Relaxed point defects in Zn2GeO4 (R-3)

Each is one defect in a periodic cell, named by the atoms that it adds and removes. Nearby atoms may have rearranged, and its site needn't be the most stable one. Unless it was free, the lattice is the bulk crystal's, which may come from another functional.

One interstitial Ge atom (Ge13O48Zn24, charge +2), relaxed in r2SCAN:
85
Lattice="7.1244 -4.1133 6.3435 -7.1244 -4.1133 6.3435 0 -8.2266 -6.3435" pbc="T T T"
O -2.096 -9.753 -2.516
O 2.382 -9.278 -2.506
O -0.28 -5.64 -2.509
O 5.04 -11.45 -0.884
O -5.28 -10.961 -0.891
O 0.267 -2.27 -0.887
Zn -1.632 -10.511 -0.779
Zn 2.793 -8.489 -0.773
Zn -1.167 -5.675 -0.773
O 0.283 -10.809 -0.67
O -2.381 -7.182 -0.664
O 2.091 -6.686 -0.665
Zn 4.114 -12.001 0.803
Ge 1.22 -10.899 0.819
Zn -5.346 -9.913 0.799
O -2.343 -9.628 0.785
O 2.392 -9.561 0.785
Ge -2.931 -7.951 0.823
Ge 1.702 -5.826 0.823
O -0.044 -5.488 0.787
Zn 1.226 -2.751 0.801
O 2.259 -12.332 0.87
O -4.691 -8.139 0.876
O 2.425 -4.211 0.879
O -2.535 -12.365 2.203
O 4.852 -8.354 2.198
O -2.315 -3.948 2.187
Zn -1.252 -13.8 2.348
O 0.211 -10.835 2.27
O -2.373 -7.102 2.272
O 2.154 -6.733 2.273
Zn 5.458 -6.525 2.346
Zn -4.201 -4.349 2.349
Ge -4.279 -12.531 2.375
O 4.742 -11.146 2.412
O -4.902 -10.875 2.412
Zn -1.741 -10.578 2.367
Ge 5.866 -9.781 2.376
Zn 2.904 -8.554 2.365
Zn -1.173 -5.54 2.366
O 0.163 -2.651 2.41
Ge -1.579 -2.36 2.371
O -0.154 -13.8 3.929
O 4.905 -5.582 3.932
O -4.744 -5.304 3.93
Ge 1.593 -14.08 3.963
Zn 4.202 -12.096 3.998
Zn 1.167 -10.904 3.973
Zn -5.457 -9.929 3.994
Zn -2.907 -7.897 3.975
Ge -5.867 -6.671 3.965
Zn 1.732 -5.872 3.975
Ge 4.282 -3.928 3.963
Zn 1.256 -2.648 3.995
O 2.317 -12.485 4.126
O -2.16 -9.719 4.071
O 2.369 -9.345 4.069
O -4.854 -8.1 4.139
O -0.218 -5.603 4.069
O 2.54 -4.087 4.139
Zn -1.214 -13.694 5.536
O -2.422 -12.243 5.464
Ge -1.704 -10.625 5.519
Ge 2.926 -8.501 5.52
O 4.687 -8.319 5.463
Zn 5.35 -6.554 5.538
Ge -1.232 -5.547 5.518
Zn -4.139 -4.428 5.543
O -2.273 -4.117 5.456
O 0.043 -10.958 5.555
O -2.385 -6.899 5.556
O 2.342 -6.822 5.555
Ge 7.071 -4.124 6.345
O -2.097 -9.769 7.008
O 2.381 -9.269 7.009
O -0.29 -5.632 7.005
Zn 1.168 -10.779 7.115
Zn -2.792 -7.961 7.117
Zn 1.621 -5.94 7.114
O -0.274 -14.203 7.226
O 5.317 -5.458 7.22
O -5.023 -5.018 7.231
O 0.278 -10.813 8.849
O 2.101 -6.69 8.846
O -2.369 -7.178 8.852

One interstitial Ge atom (Ge13O48Zn24, charge +3, atomic moments summing to 0.9 μB), relaxed in r2SCAN:
85
Lattice="7.1244 -4.1133 6.3435 -7.1244 -4.1133 6.3435 0 -8.2266 -6.3435" pbc="T T T"
O -2.015 -9.723 -2.514
O 2.305 -9.222 -2.515
O -0.29 -5.73 -2.514
O 5.195 -11.571 -0.885
O -5.495 -11.053 -0.884
O 0.299 -2.052 -0.885
Zn -1.589 -10.487 -0.765
Zn 2.754 -8.471 -0.767
Zn -1.166 -5.716 -0.766
O 0.308 -10.854 -0.661
O -2.428 -7.179 -0.66
O 2.118 -6.646 -0.66
Zn 4.129 -12.051 0.782
Ge 1.237 -10.928 0.835
Zn -5.382 -9.886 0.78
O -2.369 -9.625 0.779
O 2.4 -9.579 0.777
Ge -2.958 -7.945 0.837
Ge 1.719 -5.804 0.836
O -0.03 -5.471 0.779
Zn 1.252 -2.735 0.78
O 2.278 -12.367 0.909
O -4.725 -8.128 0.91
O 2.446 -4.183 0.91
O -2.615 -12.366 2.128
O 4.894 -8.418 2.126
O -2.282 -3.888 2.126
Zn -1.312 -13.779 2.322
O 0.208 -10.864 2.275
O -2.389 -7.084 2.277
O 2.18 -6.727 2.276
Zn 5.464 -6.583 2.321
Zn -4.156 -4.314 2.32
Ge -4.351 -12.451 2.393
O 4.657 -11.186 2.421
O -4.896 -10.779 2.419
Zn -1.752 -10.585 2.357
Ge 5.835 -9.879 2.394
Zn 2.921 -8.564 2.355
Zn -1.17 -5.523 2.358
O 0.235 -2.709 2.419
Ge -1.485 -2.344 2.393
Ge 1.484 -14.107 3.947
O -0.236 -13.741 3.92
Ge -5.835 -6.571 3.947
O 4.894 -5.672 3.92
O -4.657 -5.265 3.92
Ge 4.35 -3.999 3.947
Zn 4.154 -12.137 4.019
Zn 1.169 -10.925 3.98
Zn -5.465 -9.867 4.019
Zn -2.922 -7.886 3.981
Zn 1.752 -5.864 3.981
Zn 1.31 -2.672 4.018
O -2.182 -9.723 4.062
O 2.389 -9.366 4.061
O -0.209 -5.584 4.064
O 2.28 -12.562 4.213
O -4.895 -8.032 4.213
O 2.614 -4.084 4.212
O -2.446 -12.268 5.43
O 4.723 -8.321 5.43
O -2.28 -4.084 5.432
Ge -1.721 -10.647 5.502
Ge 2.956 -8.505 5.501
Ge -1.238 -5.523 5.504
Zn -1.251 -13.716 5.56
O 0.029 -10.977 5.559
O -2.399 -6.873 5.561
O 2.364 -6.826 5.56
Zn 5.381 -6.563 5.56
Zn -4.13 -4.398 5.56
Ge 7.123 -4.112 6.343
O -2.119 -9.805 6.999
O 2.428 -9.272 6.998
O -0.309 -5.595 7.001
Zn 1.163 -10.732 7.105
Zn -2.754 -7.979 7.105
Zn 1.588 -5.964 7.105
O -0.3 -14.4 7.226
O 5.496 -5.397 7.225
O -5.197 -4.88 7.225
O 0.29 -10.718 8.854
O -2.306 -7.23 8.854
O 2.013 -6.728 8.854

O in place of one Zn atom (Ge12O49Zn23, charge -2), loosely relaxed in r2SCAN:
84
Lattice="7.1244 -4.1133 6.3435 -7.1244 -4.1133 6.3435 0 -8.2266 -6.3435" pbc="T T T"
O -2.046 -9.6 -2.556
O -0.267 -5.548 -2.537
O 2.743 -9.961 -2.375
O -4.436 -10.717 -1.038
Zn 2.776 -8.48 -1.006
O 4.786 -11.209 -0.925
O 0.131 -2.516 -0.934
Zn -1.946 -10.532 -0.832
O 2.008 -6.675 -0.806
Zn -1.203 -5.535 -0.845
O 0.114 -10.843 -0.722
O -2.416 -7.058 -0.701
O 2.267 -12.167 0.697
Ge 1.101 -10.814 0.742
O 2.191 -9.398 0.67
Ge 1.623 -5.88 0.716
Zn 1.111 -2.761 0.722
Zn 4.194 -11.912 0.785
O -2.031 -9.456 0.762
Ge -2.932 -7.92 0.778
O -0.113 -5.494 0.754
O 2.335 -4.268 0.837
O -4.62 -8.224 0.889
O 0.12 -10.845 2.208
O -2.362 -7.038 2.235
O 2.012 -6.826 2.161
O -2.275 -12.536 2.333
O 4.735 -10.927 2.349
Zn -2.124 -10.6 2.324
Ge 5.877 -9.541 2.329
Zn 2.87 -8.605 2.296
O 0.049 -2.603 2.331
Ge -1.712 -2.311 2.336
Ge -3.871 -13.285 2.432
O -4.348 -10.584 2.399
Zn 5.419 -6.361 2.373
Zn -1.211 -5.479 2.353
O -2.401 -3.939 2.38
O 4.745 -8.17 2.484
O -4.881 -11.865 2.956
Zn -5.443 -9.798 3.782
O 2.338 -12.339 3.877
Zn 4.23 -11.933 3.932
Zn 1.08 -10.846 3.889
Zn -2.888 -7.867 3.899
Zn 1.671 -6.046 3.889
O 4.898 -5.293 3.891
O 2.383 -4.26 3.95
Ge 1.844 -14.038 4.015
Ge -5.941 -6.628 3.974
O -4.921 -5.181 3.997
Ge 4.058 -3.693 3.965
Zn 1.046 -2.853 3.974
O 0.05 -13.99 4.053
O -2.082 -9.654 4.061
O 2.344 -9.319 4.058
O -4.823 -7.985 4.127
O -0.234 -5.552 4.056
O -2.421 -12.211 5.433
O 0.051 -10.856 5.533
Ge -1.704 -10.593 5.507
Ge 2.892 -8.526 5.549
O -2.237 -7.013 5.517
O 2.239 -6.87 5.521
Zn 5.287 -6.347 5.467
Ge -1.203 -5.573 5.546
Zn -1.144 -13.731 5.571
O 4.635 -8.194 5.559
O -2.299 -4.208 5.583
Zn -4.269 -4.355 5.662
O -2.153 -9.724 6.985
O 2.319 -9.315 7.017
O -0.177 -5.747 6.974
Zn 1.164 -11.057 7.113
Zn -2.923 -7.914 7.069
Zn 1.793 -5.803 7.069
O -0.279 -13.566 7.247
O -4.557 -5.53 7.204
O 4.918 -5.538 7.224
Zn 2.804 -8.452 8.697
Zn -0.902 -5.674 8.747
O 0.238 -10.738 8.828
O -2.562 -6.953 8.785
O 2.156 -6.606 8.782

O in place of one Zn atom (Ge12O49Zn23, charge -4), loosely relaxed in r2SCAN:
84
Lattice="7.1244 -4.1133 6.3435 -7.1244 -4.1133 6.3435 0 -8.2266 -6.3435" pbc="T T T"
O 2.474 -9.302 -2.648
O -2.006 -9.63 -2.452
O -0.292 -5.458 -2.47
Zn 1.224 -10.703 -2.306
Zn 2.85 -7.606 -1.677
O -4.607 -10.584 -0.979
O 4.833 -11.215 -0.862
Zn -1.796 -10.598 -0.751
Zn -1.112 -5.618 -0.783
O 0.213 -2.581 -0.812
O 0.2 -10.832 -0.665
O -2.456 -7.099 -0.621
O 1.536 -7.056 -0.494
O 2.245 -12.32 0.717
Zn 4.118 -11.877 0.841
Ge 1.183 -10.876 0.819
O -2.115 -9.54 0.839
Ge 1.51 -5.976 0.842
Zn 1.255 -2.787 0.843
O 2.429 -9.657 0.864
O -4.662 -8.304 0.914
Ge -2.924 -7.971 0.85
O -0.202 -5.455 0.912
O 2.349 -4.433 0.856
O -5.512 -12.084 0.984
Zn -5.362 -10.148 1.27
Ge -4.208 -12.703 2.103
O -2.389 -12.518 2.097
O 0.134 -10.881 2.255
Zn 2.835 -8.535 2.318
O 4.755 -8.168 2.328
O -2.448 -7.063 2.3
O 4.828 -11.001 2.402
Ge 5.881 -9.548 2.433
O 1.936 -6.798 2.374
Zn 5.437 -6.344 2.427
O -2.425 -3.91 2.434
O 0.093 -2.622 2.409
Ge -1.654 -2.312 2.418
Zn -1.123 -13.878 2.47
Zn -2.011 -10.662 2.468
Zn -1.276 -5.49 2.489
Zn -4.325 -4.343 2.482
O -4.161 -10.901 2.818
O 2.364 -12.302 3.812
Zn 1.104 -10.81 3.924
Ge 1.73 -13.947 4.016
Zn 4.268 -11.969 3.98
Zn -2.947 -7.956 4.006
Zn 1.703 -5.804 4.017
O 2.483 -4.014 3.994
Ge 4.245 -3.85 4.047
O -0.048 -13.747 4.089
O -1.822 -9.572 4.104
O 2.39 -9.324 4.118
O -4.813 -8.134 4.104
Ge -5.893 -6.79 4.068
O 4.786 -5.551 4.082
O -0.248 -5.506 4.145
O -4.948 -5.258 4.054
O -2.409 -12.031 5.401
O -2.162 -7.074 5.542
O -2.418 -4.198 5.49
Zn -1.257 -13.624 5.638
O 0.167 -10.872 5.635
Ge -1.568 -10.478 5.599
Ge 2.905 -8.505 5.598
O 4.65 -8.268 5.641
O 2.21 -6.867 5.573
Ge -1.284 -5.547 5.598
Zn 5.402 -6.473 5.665
Zn -4.449 -4.358 5.707
O -0.276 -5.647 7.045
O -2.033 -9.612 7.058
O 2.341 -9.286 7.093
Zn 1.648 -5.899 7.142
Zn -3.006 -7.727 7.189
O -0.222 -13.662 7.315
Zn 1.224 -10.943 7.255
O -4.169 -5.951 7.28
O 4.939 -5.533 7.324
O 0.25 -10.761 8.925
O -2.125 -7.339 8.93
O 1.996 -6.669 8.869

O in place of one Zn atom (Ge12O49Zn23, charge -1, atomic moments summing to 0.9 μB), loosely relaxed in r2SCAN:
84
Lattice="7.1244 -4.1133 6.3435 -7.1244 -4.1133 6.3435 0 -8.2266 -6.3435" pbc="T T T"
O -2.05 -9.644 -2.558
O 2.48 -9.557 -2.475
O -0.322 -5.612 -2.504
O -4.491 -10.752 -0.993
O 0.142 -2.536 -0.956
O 4.707 -11.132 -0.946
Zn 2.845 -8.509 -0.865
Zn -1.919 -10.554 -0.836
O 2.015 -6.716 -0.787
Zn -1.256 -5.575 -0.808
O 0.132 -10.852 -0.705
O -2.454 -7.096 -0.691
O 2.287 -12.203 0.706
Ge 1.137 -10.853 0.744
O 2.201 -9.423 0.732
Ge 1.626 -5.904 0.739
Zn 1.092 -2.807 0.705
Zn 4.211 -11.925 0.771
O -2.043 -9.491 0.765
Ge -2.941 -7.953 0.795
O -0.11 -5.525 0.751
O 2.334 -4.292 0.829
O -4.629 -8.258 0.949
O -5.032 -11.691 2.246
O 0.173 -10.895 2.232
O -2.34 -7.073 2.24
O 2.043 -6.804 2.2
Ge -3.87 -13.275 2.33
Zn -1.83 -10.564 2.337
Ge 5.861 -9.589 2.335
Zn 2.88 -8.594 2.341
Zn 5.444 -6.387 2.348
O 0.048 -2.598 2.308
Ge -1.715 -2.328 2.316
Zn -0.923 -13.815 2.421
O -2.319 -12.452 2.387
O 4.704 -10.958 2.359
Zn -1.204 -5.499 2.358
O -2.393 -3.96 2.353
O -4.388 -10.525 2.518
O 4.764 -8.188 2.459
O 2.341 -12.377 3.913
Zn 4.234 -11.984 3.934
Zn 1.129 -10.872 3.933
Zn -5.54 -9.777 3.931
Zn -2.878 -7.871 3.91
Zn 1.698 -5.93 3.9
O 4.935 -5.309 3.884
O 2.405 -4.123 3.939
Ge 1.834 -14.071 4.034
O 0.037 -13.993 4.049
Ge -5.932 -6.652 3.955
O -4.896 -5.224 3.965
Ge 4.121 -3.732 3.955
Zn 1.049 -2.719 3.96
O -2.141 -9.697 4.067
O 2.326 -9.313 4.07
O -4.814 -8.012 4.138
O -0.222 -5.53 4.057
O -2.384 -12.216 5.51
O 0.053 -10.85 5.542
Ge -1.699 -10.582 5.536
Ge 2.871 -8.497 5.544
O 4.62 -8.209 5.544
O -2.194 -7.03 5.514
O 2.257 -6.825 5.508
Zn 5.308 -6.392 5.471
Ge -1.186 -5.572 5.547
Zn -1.099 -13.734 5.596
Zn -4.264 -4.391 5.615
O -2.299 -4.219 5.613
O -2.146 -9.683 6.997
O 2.298 -9.296 7.006
O -0.191 -5.711 7.003
Zn 1.201 -11.041 7.102
Zn -2.95 -7.868 7.065
Zn 1.775 -5.831 7.096
O -4.523 -5.616 7.133
O 4.924 -5.549 7.204
O -0.252 -13.685 7.282
Zn 2.816 -8.464 8.686
O 0.25 -10.785 8.812
O -2.643 -6.86 8.815
O 2.16 -6.627 8.802

O in place of one Zn atom (Ge12O49Zn23, charge -3, atomic moments summing to 0.9 μB), loosely relaxed in r2SCAN:
84
Lattice="7.1244 -4.1133 6.3435 -7.1244 -4.1133 6.3435 0 -8.2266 -6.3435" pbc="T T T"
O 2.469 -9.297 -2.632
O -0.275 -5.464 -2.475
O -2.058 -9.651 -2.445
Zn 1.214 -10.716 -2.302
Zn 2.858 -7.625 -1.65
O 4.813 -11.218 -0.873
O -4.735 -10.618 -0.893
Zn -1.755 -10.59 -0.754
Zn -1.098 -5.6 -0.786
O 0.204 -2.559 -0.825
O 0.212 -10.831 -0.652
O -2.429 -7.098 -0.619
O 1.561 -7.009 -0.51
O 2.243 -12.325 0.755
Zn 4.119 -11.883 0.839
Ge 1.193 -10.876 0.832
O -2.133 -9.554 0.836
Ge -2.908 -7.964 0.849
Ge 1.528 -5.96 0.849
Zn 1.192 -2.828 0.835
O 2.423 -9.645 0.868
O -4.652 -8.295 0.913
O -0.18 -5.43 0.91
O 2.348 -4.401 0.876
O -5.52 -12.094 1.065
Zn -5.356 -10.132 1.125
Ge -4.179 -12.731 2.137
O -2.382 -12.523 2.139
O 0.138 -10.888 2.271
Zn 2.858 -8.531 2.321
O 4.781 -8.188 2.283
O -2.432 -7.061 2.299
O 4.841 -11.014 2.397
Zn -1.934 -10.668 2.448
Ge 5.903 -9.568 2.427
O 1.965 -6.786 2.37
Zn 5.443 -6.365 2.417
O -2.418 -3.916 2.44
O 0.084 -2.588 2.417
Ge -1.673 -2.309 2.417
Zn -1.1 -13.902 2.47
Zn -1.261 -5.484 2.481
Zn -4.314 -4.353 2.482
O -4.179 -10.905 2.735
O 2.368 -12.317 3.878
Zn 1.127 -10.805 3.939
Ge 1.71 -13.951 4.04
Zn 4.277 -11.958 3.981
Zn -2.955 -7.937 3.996
Zn 1.706 -5.817 4.024
O 2.463 -4.018 4.004
Ge 4.223 -3.849 4.035
O -0.064 -13.752 4.094
O -1.884 -9.591 4.092
O 2.406 -9.322 4.117
O -4.816 -8.132 4.123
Ge -5.895 -6.789 4.061
O -0.247 -5.504 4.147
O 4.795 -5.537 4.052
O -4.94 -5.259 4.06
O -2.413 -12.037 5.377
O -2.185 -7.052 5.545
O -2.408 -4.186 5.526
Zn -1.28 -13.638 5.639
O 0.159 -10.856 5.633
Ge -1.576 -10.481 5.59
Ge 2.917 -8.502 5.599
O 4.661 -8.26 5.626
O 2.212 -6.867 5.588
Zn 5.389 -6.458 5.646
Ge -1.273 -5.543 5.6
Zn -4.413 -4.38 5.704
O -2.05 -9.62 7.049
O 2.363 -9.289 7.094
O -0.271 -5.646 7.052
Zn 1.232 -10.925 7.245
Zn -2.999 -7.766 7.16
O -4.232 -5.883 7.222
Zn 1.662 -5.912 7.167
O -0.21 -13.705 7.293
O 4.931 -5.537 7.317
O 0.258 -10.757 8.914
O -2.212 -7.287 8.906
O 2.009 -6.674 8.908

O in place of one Zn atom (Ge12O49Zn23, charge +1, atomic moments summing to 0.9 μB), loosely relaxed in r2SCAN:
84
Lattice="7.1244 -4.1133 6.3435 -7.1244 -4.1133 6.3435 0 -8.2266 -6.3435" pbc="T T T"
O -2.136 -9.733 -2.501
O 2.361 -9.35 -2.472
O -0.24 -5.506 -2.467
O 4.804 -11.2 -0.904
O -4.577 -10.497 -0.897
O 0.18 -2.658 -0.89
Zn -1.632 -10.559 -0.823
Zn 2.801 -8.495 -0.777
Zn -1.161 -5.55 -0.778
O 0.285 -10.864 -0.689
O -2.321 -7.158 -0.73
O 2.107 -6.663 -0.678
O -5.015 -9.798 0.319
O -4.606 -8.384 0.343
Ge -2.772 -8 0.73
O 2.343 -12.287 0.789
Zn 4.27 -12.007 0.79
Ge 1.24 -10.905 0.793
O -2.118 -9.613 0.799
O 2.3 -9.478 0.812
Ge 1.667 -5.824 0.821
O -0.101 -5.655 0.829
O 2.33 -4.188 0.819
Zn 1.122 -2.663 0.815
O 0.213 -10.891 2.237
O -2.498 -7.102 2.214
O 4.953 -11.041 2.32
O 2.147 -6.711 2.275
Zn -1.185 -13.838 2.438
Ge -4.242 -12.612 2.407
O -2.486 -12.395 2.355
Zn -1.727 -10.619 2.402
Ge 5.929 -9.557 2.393
Zn 2.875 -8.532 2.39
Zn 5.416 -6.394 2.397
Zn -1.195 -5.545 2.41
Zn -4.332 -4.486 2.355
O -2.435 -4.057 2.415
O 0.015 -2.726 2.396
Ge -1.74 -2.429 2.388
O -4.993 -11.022 2.498
O 4.773 -8.215 2.5
O 2.398 -12.303 3.803
Ge 1.727 -13.91 3.89
Zn 4.326 -12 3.874
Zn 1.132 -10.817 3.945
O -4.823 -8.086 3.922
Zn 1.181 -2.69 3.936
O -0.024 -13.83 4.025
Zn -5.428 -9.919 3.95
Zn -2.89 -7.899 3.976
Ge -5.943 -6.718 4.001
Zn 1.747 -5.923 4.017
O 4.893 -5.481 4.007
O -4.932 -5.246 4.044
O 2.48 -4.116 4.026
Ge 4.227 -3.838 4.003
O -2.161 -9.708 4.075
O 2.391 -9.349 4.092
O -0.226 -5.677 4.104
O -2.418 -12.238 5.493
O 0.029 -10.869 5.514
Ge -1.731 -10.612 5.54
Zn -1.154 -13.734 5.618
Ge 2.875 -8.588 5.611
O 2.171 -6.952 5.613
O -2.391 -6.908 5.563
Zn 5.35 -6.495 5.576
Ge -1.197 -5.582 5.581
Zn -4.111 -4.569 5.628
O -2.257 -4.161 5.55
O 4.616 -8.288 5.654
O -2.134 -9.73 7.015
O 2.352 -9.532 7.03
Zn 1.028 -11.12 7.135
Zn -2.895 -7.921 7.146
Zn 1.712 -5.884 7.143
O -0.248 -5.656 7.067
O -0.256 -13.342 7.281
O 4.938 -5.635 7.28
O -4.794 -5.224 7.285
O 0.248 -10.764 8.85
O -2.37 -7.163 8.857
O 2.148 -6.714 8.877

O in place of one Ge atom (Ge11O49Zn24, charge -2), loosely relaxed in r2SCAN:
84
Lattice="7.1244 -4.1133 6.3435 -7.1244 -4.1133 6.3435 0 -8.2266 -6.3435" pbc="T T T"
O -2.251 -9.762 -2.458
O 2.314 -9.237 -2.465
O -0.053 -5.848 -2.43
O -4.896 -10.816 -0.961
O 0.169 -2.575 -0.955
O 4.747 -11.204 -0.931
Zn -1.712 -10.584 -0.787
Zn -1.096 -5.56 -0.833
O 0.235 -10.821 -0.686
Zn 2.882 -8.424 -0.727
O -2.279 -7.149 -0.684
O -4.688 -8.099 0.728
O 2.074 -4.129 0.728
O 2.329 -12.252 0.797
Zn 4.27 -12.009 0.763
Ge 1.219 -10.875 0.785
Zn -5.267 -9.958 0.765
O -2.307 -9.593 0.777
O 2.236 -9.424 0.804
Ge -2.934 -7.917 0.772
O -0.106 -5.064 0.804
Zn 0.995 -2.508 0.792
O 1.326 -5.333 1.108
O 0.197 -10.899 2.222
O -2.335 -7.083 2.219
Ge -4.207 -12.58 2.405
O -2.442 -12.41 2.415
O 5.004 -11.267 2.388
O -4.759 -10.9 2.356
Zn -1.746 -10.578 2.367
Ge 6.088 -9.844 2.422
Zn 2.977 -8.618 2.416
Zn 4.997 -6.556 2.371
Zn -1.165 -5.506 2.397
O -2.413 -4.025 2.434
O -0.009 -2.511 2.439
Ge -1.781 -2.374 2.405
O 2.947 -6.743 2.511
O 4.968 -8.519 2.575
Zn 1.81 -5.969 3.768
Ge 1.712 -14.066 3.919
O -0.063 -13.963 3.915
O 2.3 -12.4 3.947
O -4.817 -8.06 3.873
Zn -2.876 -7.93 3.938
Ge -5.985 -6.727 3.898
O -4.932 -5.284 3.945
Zn 4.196 -12.011 3.972
Zn 0.998 -10.898 4.019
O -1.907 -9.617 4.018
O 5.024 -5.395 3.992
O 2.431 -4.099 4.046
Ge 4.186 -3.846 3.971
Zn 1.198 -2.621 3.956
Zn -5.196 -9.96 4.071
O 2.378 -9.474 4.114
O -0.213 -5.74 4.078
O -3.988 -10.639 5.341
O -0.157 -11.002 5.517
Ge -2.047 -10.659 5.511
Ge 2.869 -8.542 5.538
O 2.219 -6.892 5.516
Zn 5.327 -6.504 5.513
Ge -1.243 -5.665 5.538
Zn -4.221 -4.451 5.535
O -2.28 -4.221 5.537
Zn -1.056 -13.804 5.569
O 4.633 -8.319 5.619
O -2.444 -6.979 5.587
O -2.306 -12.423 5.787
O -1.975 -9.691 7.019
O 2.271 -9.335 7.009
Zn 1.709 -5.865 7.049
O -0.26 -5.708 7.005
Zn 0.935 -10.849 7.084
Zn -3.075 -8.137 7.117
O 4.901 -5.663 7.246
O -0.094 -14.01 7.271
O -4.795 -5.168 7.272
Zn 2.803 -8.528 8.681
Zn -1.226 -5.707 8.697
O 0.108 -10.853 8.826
O -2.561 -7.153 8.777
O 2.169 -6.667 8.771

O in place of one Ge atom (Ge11O49Zn24, charge -4), loosely relaxed in r2SCAN:
84
Lattice="7.1244 -4.1133 6.3435 -7.1244 -4.1133 6.3435 0 -8.2266 -6.3435" pbc="T T T"
O -2.21 -9.671 -2.532
O 2.225 -9.19 -2.536
O -0.156 -5.699 -2.467
O 0.227 -2.659 -0.958
O 4.903 -11.301 -0.884
O -4.934 -10.871 -0.934
O 0.215 -10.792 -0.763
Zn -1.746 -10.516 -0.849
Zn 2.809 -8.392 -0.834
Zn -1.288 -5.534 -0.816
O -2.256 -7.241 -0.713
Ge 1.17 -10.849 0.722
O 2.218 -9.409 0.709
O -4.725 -8.072 0.736
O -0.163 -5.313 0.67
Zn 0.762 -3.629 0.691
Zn 4.236 -12.025 0.766
Zn -5.267 -9.942 0.757
O -2.393 -9.607 0.754
Ge -2.966 -7.907 0.752
O 2.297 -12.191 0.968
O 2.458 -3.918 1.48
O 2.589 -5.295 2.053
O 0.162 -10.793 2.179
O 4.955 -8.428 2.189
O -2.387 -7.073 2.204
Ge -4.279 -12.551 2.322
Zn -1.783 -10.544 2.339
Zn -1.145 -5.495 2.26
O -0.025 -2.678 2.331
Zn -1.246 -13.792 2.392
O -2.508 -12.339 2.431
O 4.907 -11.144 2.366
O -4.83 -10.855 2.386
Ge 6.062 -9.78 2.357
Zn 3.037 -8.923 2.37
Zn 5.174 -6.511 2.353
O -2.462 -4.022 2.42
Ge -1.776 -2.393 2.383
O 2.743 -7.44 3.479
Zn 1.772 -5.8 3.814
O -4.907 -5.28 3.832
Zn 1.219 -2.643 3.803
Ge 1.674 -14.155 3.941
O -0.085 -13.952 3.93
Zn 4.057 -11.88 3.946
O -4.802 -8.07 3.95
Zn -2.865 -7.873 3.937
Ge -5.952 -6.723 3.88
O 2.25 -12.503 3.963
Zn 0.995 -10.969 3.977
O -1.971 -9.596 4.003
O -0.258 -5.579 4.025
O 5.004 -5.449 3.963
Ge 4.225 -3.856 4.001
Zn -5.297 -9.957 4.111
O 2.613 -9.884 4.107
O 2.506 -3.957 4.417
Ge 2.773 -8.336 5.144
O -4.064 -10.593 5.409
O -2.365 -12.411 5.521
O -0.178 -10.997 5.472
Ge -2.06 -10.64 5.484
O 4.544 -8.2 5.479
Zn 5.402 -6.478 5.536
Ge -1.231 -5.521 5.504
Zn -4.274 -4.525 5.514
O -2.341 -4.139 5.484
Zn -1.091 -13.792 5.573
O -2.341 -6.92 5.559
O 1.891 -6.832 5.647
O 2.294 -9.251 6.745
Zn 1.003 -10.7 6.969
O -1.951 -9.675 6.993
O -0.321 -5.455 7.023
Zn -2.876 -7.973 7.141
O -0.098 -14.031 7.231
Zn 1.643 -5.789 7.153
O 4.883 -5.651 7.24
O -4.775 -5.177 7.233
Zn 2.792 -8.553 8.455
O 0.178 -10.829 8.769
O 2.095 -6.735 8.785
O -2.325 -7.163 8.882

O in place of one Ge atom (Ge11O49Zn24, charge -1, atomic moments summing to 0.9 μB), loosely relaxed in r2SCAN:
84
Lattice="7.1244 -4.1133 6.3435 -7.1244 -4.1133 6.3435 0 -8.2266 -6.3435" pbc="T T T"
O -2.242 -9.774 -2.466
O 2.329 -9.268 -2.485
O -0.092 -5.77 -2.446
O 4.765 -11.244 -0.923
O -4.896 -10.821 -0.94
O 0.171 -2.606 -0.948
Zn -1.722 -10.581 -0.776
Zn 2.89 -8.466 -0.765
Zn -1.129 -5.546 -0.842
O 0.226 -10.813 -0.671
O -2.282 -7.139 -0.678
O 1.426 -5.42 0.738
O 2.314 -12.253 0.806
Zn 4.249 -12.014 0.784
Ge 1.217 -10.869 0.793
Zn -5.281 -9.95 0.775
O -2.322 -9.593 0.78
O 2.254 -9.428 0.793
O -4.683 -8.098 0.766
Ge -2.928 -7.914 0.78
O -0.002 -5.163 0.797
Zn 0.995 -2.508 0.788
O 2.1 -4.16 0.887
O 0.208 -10.871 2.238
O -2.316 -7.083 2.227
Zn -4.286 -4.419 2.349
Ge -4.216 -12.589 2.39
O -2.455 -12.395 2.363
O 4.959 -11.219 2.397
O -4.813 -10.925 2.363
Zn -1.735 -10.576 2.357
Ge 6.043 -9.801 2.414
Zn 2.927 -8.585 2.398
Zn 5.121 -6.544 2.361
Zn -1.128 -5.53 2.422
O -2.368 -4.05 2.365
O 0.002 -2.542 2.433
Ge -1.767 -2.384 2.4
O 4.904 -8.465 2.492
O 2.776 -6.688 2.467
Ge 1.727 -14.071 3.937
O -0.048 -13.982 3.918
O -4.816 -8.085 3.926
Zn -2.877 -7.915 3.941
Ge -5.969 -6.743 3.911
Zn 1.768 -5.943 3.877
O -4.917 -5.301 3.944
O 2.309 -12.402 3.976
Zn 4.207 -12.023 3.98
Zn 1.024 -10.898 4.026
O -1.974 -9.637 4.016
O 4.927 -5.45 3.972
Ge 4.165 -3.853 3.977
Zn 1.175 -2.614 3.972
Zn -5.227 -9.987 4.069
O 2.368 -9.422 4.102
O -0.213 -5.744 4.11
O 2.414 -4.093 4.061
O -4.051 -10.669 5.39
O -0.134 -10.939 5.523
Ge -2.009 -10.661 5.508
O 2.236 -6.876 5.549
Zn 5.335 -6.476 5.535
Zn -4.223 -4.454 5.539
O -2.284 -4.213 5.505
Zn -1.055 -13.843 5.567
O -2.294 -12.424 5.64
Ge 2.876 -8.534 5.55
O 4.638 -8.293 5.588
O -2.438 -6.976 5.593
Ge -1.251 -5.65 5.562
O -2.014 -9.707 7.024
O 2.301 -9.337 7.016
O -0.273 -5.708 7.029
Zn 0.969 -10.84 7.079
Zn -3.004 -8.083 7.13
Zn 1.687 -5.864 7.097
O -0.12 -13.969 7.277
O 4.924 -5.643 7.256
O -4.777 -5.21 7.264
Zn -1.231 -5.674 8.731
O 0.131 -10.852 8.83
O -2.548 -7.148 8.801
O 2.216 -6.666 8.793
